Relaxed structures from a DFT study of Al on Zr's site next to C on O's site in ZrO2 (P21/c); at a 3-fold site of O

They can include metastable forms, forms that only their symmetry keeps from distorting, and reference structures, such as a clean host or a free molecule. Many lattices were held, and may come from another functional. Learned potentials proposed many of the starting structures, and made any amorphous part.

A supercell with the defect (1 Al, 1 C, 47 O and 23 Zr atoms, charge +3), relaxed in r2SCAN:
72
Lattice="-6.0151 5.2249 5.2704 -6.0151 -5.2249 5.2704 3.43 0 10.5114" pbc="T T T"
C -2.545 -0.925 3.456
Al -0.884 -0.029 3.87
Zr -4.757 2.554 4.244
O -3.095 -1.655 4.332
O -0.972 1.268 5.124
O -0.572 -1.231 5.323
O -5.791 -1.292 5.382
O -5.761 3.934 5.381
O -3.842 1.587 5.872
O -3.882 -3.461 6.013
Zr -2.171 2.79 6.317
Zr -2.129 -2.395 6.376
Zr -5.099 0.191 6.764
Zr 0.057 0.24 6.806
O -3.388 -0.93 7.055
O -1.531 1.351 7.749
O -6.635 -3.918 7.84
O -6.68 1.335 7.801
O -6.21 -1.328 8.008
O -1.044 -1.346 7.985
O -6.149 3.918 7.992
O -4.301 0.937 8.596
O -4.365 -4.373 8.719
O -9.533 0.895 8.722
O 0.783 0.916 8.709
Zr -2.627 -0.213 8.924
Zr -7.793 -0.195 8.996
Zr 2.455 -0.218 8.998
Zr -5.488 -2.737 9.428
Zr -5.502 2.375 9.413
O -8.938 -1.83 9.627
O -3.81 -1.676 9.732
O -3.806 3.526 9.761
O -7.112 1.319 10.4
O -1.985 1.268 10.393
O -1.504 -1.277 10.596
O -6.658 -1.247 10.635
O -4.727 1.678 11.287
O -4.751 -3.481 11.352
O 0.38 1.611 11.45
Zr -3.08 -2.402 11.636
Zr -3.068 2.856 11.626
Zr -0.955 0.181 11.89
Zr -11.042 0.247 12.045
Zr -5.965 0.226 12.052
O -9.376 -0.927 12.318
O -4.25 -0.871 12.382
O -4.31 4.271 12.42
O 0.583 -1.135 12.71
O -2.444 -3.903 13.044
O -7.54 1.354 13.036
O -2.114 1.314 13.148
O -1.964 -1.355 13.271
O -7.044 -1.339 13.287
O -1.969 3.912 13.268
O -5.151 0.968 13.932
Zr -8.621 -0.224 14.266
Zr -3.522 -0.246 14.287
Zr -1.418 -2.912 14.648
Zr -6.419 -2.801 14.686
Zr -6.4 2.389 14.698
O -4.698 -1.746 15.038
O -4.768 3.627 15.18
O -2.86 -3.992 15.706
O -7.959 1.268 15.672
O -2.872 1.308 15.705
O -7.492 -1.288 15.925
O -5.623 1.703 16.592
Zr -3.898 2.756 16.905
Zr -3.94 -2.416 16.95
Zr -6.838 0.213 17.32
O -5.12 -0.886 17.615

A supercell with the defect (1 Al, 1 C, 47 O and 23 Zr atoms, charge +3), relaxed in HSE06:
72
Lattice="-6.0151 5.2249 5.2704 -6.0151 -5.2249 5.2704 3.43 0 10.5114" pbc="T T T"
C -2.548 -0.931 3.457
Al -0.886 -0.032 3.869
O -3.103 -1.645 4.332
Zr -4.761 2.564 4.255
O -0.959 1.271 5.12
O -0.581 -1.237 5.333
O -5.801 -1.29 5.386
O -5.772 3.933 5.386
O -3.841 1.587 5.867
O -3.873 -3.472 5.997
Zr -2.179 2.799 6.32
Zr -2.129 -2.4 6.378
Zr -5.091 0.192 6.768
Zr 0.059 0.243 6.808
O -3.394 -0.943 7.069
O -1.522 1.352 7.743
O -6.625 -3.914 7.834
O -6.669 1.333 7.798
O -6.218 -1.327 8.014
O -1.056 -1.344 7.99
O -6.147 3.916 7.994
O -4.291 0.95 8.582
O -4.352 -4.353 8.7
O -9.523 0.906 8.703
O 0.791 0.93 8.693
Zr -2.632 -0.213 8.922
Zr -7.792 -0.197 8.994
Zr 2.451 -0.216 8.995
Zr -5.483 -2.738 9.432
Zr -5.498 2.374 9.416
O -8.956 -1.801 9.657
O -3.822 -1.657 9.751
O -3.816 3.543 9.778
O -7.099 1.318 10.398
O -1.973 1.27 10.387
O -1.511 -1.276 10.602
O -6.668 -1.25 10.642
O -4.738 -3.496 11.335
O -4.714 1.664 11.272
O 0.389 1.601 11.427
Zr -3.082 -2.4 11.635
Zr -3.075 2.864 11.621
Zr -0.951 0.188 11.881
Zr -11.04 0.25 12.051
Zr -5.956 0.227 12.055
O -9.382 -0.931 12.337
O -4.261 -0.888 12.4
O -4.32 4.261 12.435
O 0.578 -1.131 12.718
O -2.43 -3.904 13.04
O -7.525 1.355 13.031
O -2.085 1.315 13.149
O -1.978 -1.359 13.273
O -7.055 -1.335 13.295
O -1.982 3.913 13.274
O -5.14 0.979 13.918
Zr -3.523 -0.252 14.285
Zr -8.625 -0.222 14.266
Zr -1.413 -2.917 14.646
Zr -6.416 -2.799 14.685
Zr -6.392 2.388 14.7
O -4.707 -1.732 15.051
O -4.768 3.63 15.187
O -2.847 -3.991 15.698
O -7.944 1.27 15.667
O -2.864 1.311 15.704
O -7.503 -1.288 15.929
O -5.612 1.69 16.577
Zr -3.942 -2.41 16.945
Zr -3.898 2.747 16.898
Zr -6.834 0.214 17.322
O -5.129 -0.903 17.634

A supercell with the defect (1 Al, 1 C, 47 O and 23 Zr atoms, charge +3), relaxed in PBEsol:
72
Lattice="-6.0151 5.2249 5.2704 -6.0151 -5.2249 5.2704 3.43 0 10.5114" pbc="T T T"
C -2.534 -0.935 3.446
Al -0.87 -0.033 3.869
O -3.087 -1.667 4.326
Zr -4.765 2.558 4.254
O -0.974 1.275 5.132
O -0.565 -1.236 5.335
O -5.793 -1.291 5.38
O -5.766 3.94 5.381
O -3.85 1.604 5.89
O -3.879 -3.458 6.011
Zr -2.171 2.801 6.323
Zr -2.122 -2.388 6.376
Zr -5.102 0.197 6.766
Zr 0.057 0.252 6.809
O -3.387 -0.927 7.051
O -6.627 -3.906 7.831
O -6.681 1.331 7.802
O -1.53 1.353 7.754
O -6.214 -1.326 8.008
O -1.044 -1.347 7.986
O -6.14 3.903 7.982
O -4.303 0.926 8.602
O -4.378 -4.386 8.729
O -9.533 0.896 8.72
O 0.785 0.916 8.709
Zr -2.623 -0.221 8.921
Zr -7.793 -0.201 8.995
Zr 2.457 -0.223 8.997
Zr -5.492 -2.738 9.432
Zr -5.502 2.364 9.415
O -8.947 -1.821 9.64
O -3.807 -1.684 9.728
O -3.806 3.52 9.76
O -7.109 1.316 10.403
O -1.991 1.267 10.391
O -1.504 -1.273 10.593
O -6.661 -1.245 10.634
O -4.727 1.681 11.291
O -4.752 -3.473 11.353
O 0.377 1.614 11.437
Zr -3.077 -2.395 11.633
Zr -3.07 2.865 11.626
Zr -0.965 0.193 11.888
Zr -11.04 0.257 12.045
Zr -5.968 0.233 12.054
O -9.372 -0.915 12.324
O -4.252 -0.869 12.381
O -4.309 4.28 12.416
O 0.58 -1.128 12.696
O -2.443 -3.901 13.041
O -7.539 1.356 13.039
O -2.116 1.321 13.151
O -1.966 -1.354 13.268
O -7.047 -1.341 13.288
O -1.971 3.914 13.269
O -5.155 0.96 13.934
Zr -3.524 -0.253 14.284
Zr -8.62 -0.231 14.269
Zr -1.42 -2.916 14.644
Zr -6.424 -2.809 14.69
Zr -6.401 2.382 14.7
O -4.702 -1.746 15.037
O -4.76 3.61 15.168
O -2.857 -3.993 15.703
O -7.957 1.268 15.673
O -2.871 1.306 15.707
O -7.496 -1.286 15.925
O -5.621 1.702 16.591
Zr -3.938 -2.407 16.945
Zr -3.894 2.757 16.902
Zr -6.842 0.219 17.322
O -5.127 -0.891 17.62

A supercell with the defect (1 Al, 1 C, 47 O and 23 Zr atoms, charge +3), relaxed in RPBE:
72
Lattice="-6.0151 5.2249 5.2704 -6.0151 -5.2249 5.2704 3.43 0 10.5114" pbc="T T T"
C -2.529 -0.911 3.454
Al -0.858 -0.032 3.865
Zr -4.748 2.546 4.239
O -3.098 -1.636 4.332
O -0.99 1.267 5.13
O -0.551 -1.238 5.326
O -5.784 -1.289 5.38
O -5.747 3.938 5.372
O -3.846 1.596 5.887
O -3.893 -3.441 6.038
Zr -2.168 2.79 6.315
Zr -2.124 -2.388 6.378
Zr -5.104 0.192 6.765
Zr 0.055 0.245 6.807
O -3.377 -0.914 7.04
O -6.648 -3.91 7.829
O -6.694 1.332 7.804
O -1.544 1.354 7.755
O -6.202 -1.33 8.005
O -1.031 -1.349 7.982
O -6.136 3.899 7.973
O -4.315 0.912 8.62
O 0.767 0.892 8.733
O -4.41 -4.421 8.758
O -9.547 0.878 8.751
Zr -2.624 -0.217 8.925
Zr -7.794 -0.199 8.995
Zr 2.461 -0.223 8.994
Zr -5.496 -2.737 9.428
Zr -5.507 2.368 9.413
O -8.914 -1.872 9.586
O -3.79 -1.715 9.7
O -3.788 3.493 9.734
O -7.128 1.316 10.403
O -2.002 1.267 10.396
O -1.494 -1.271 10.591
O -6.65 -1.242 10.629
O -4.742 1.697 11.311
O -4.775 -3.447 11.383
O 0.368 1.628 11.469
Zr -3.079 -2.396 11.636
Zr -3.064 2.854 11.626
Zr -0.959 0.187 11.893
Zr -11.043 0.251 12.037
Zr -5.973 0.23 12.053
O -9.362 -0.906 12.289
O -4.233 -0.84 12.352
O -4.294 4.293 12.393
O 0.594 -1.108 12.696
O -2.457 -3.898 13.045
O -7.559 1.356 13.044
O -2.126 1.316 13.154
O -1.954 -1.354 13.268
O -7.035 -1.341 13.281
O -1.955 3.908 13.261
O -5.166 0.951 13.953
Zr -8.625 -0.23 14.267
Zr -3.522 -0.246 14.285
Zr -1.424 -2.909 14.65
Zr -6.424 -2.805 14.684
Zr -6.407 2.384 14.701
O -4.688 -1.764 15.011
O -4.756 3.606 15.158
O -2.872 -3.994 15.705
O -7.976 1.264 15.676
O -2.88 1.303 15.706
O -7.483 -1.283 15.919
O -5.64 1.725 16.617
Zr -3.944 -2.412 16.95
Zr -3.895 2.761 16.902
Zr -6.845 0.217 17.32
O -5.111 -0.862 17.589
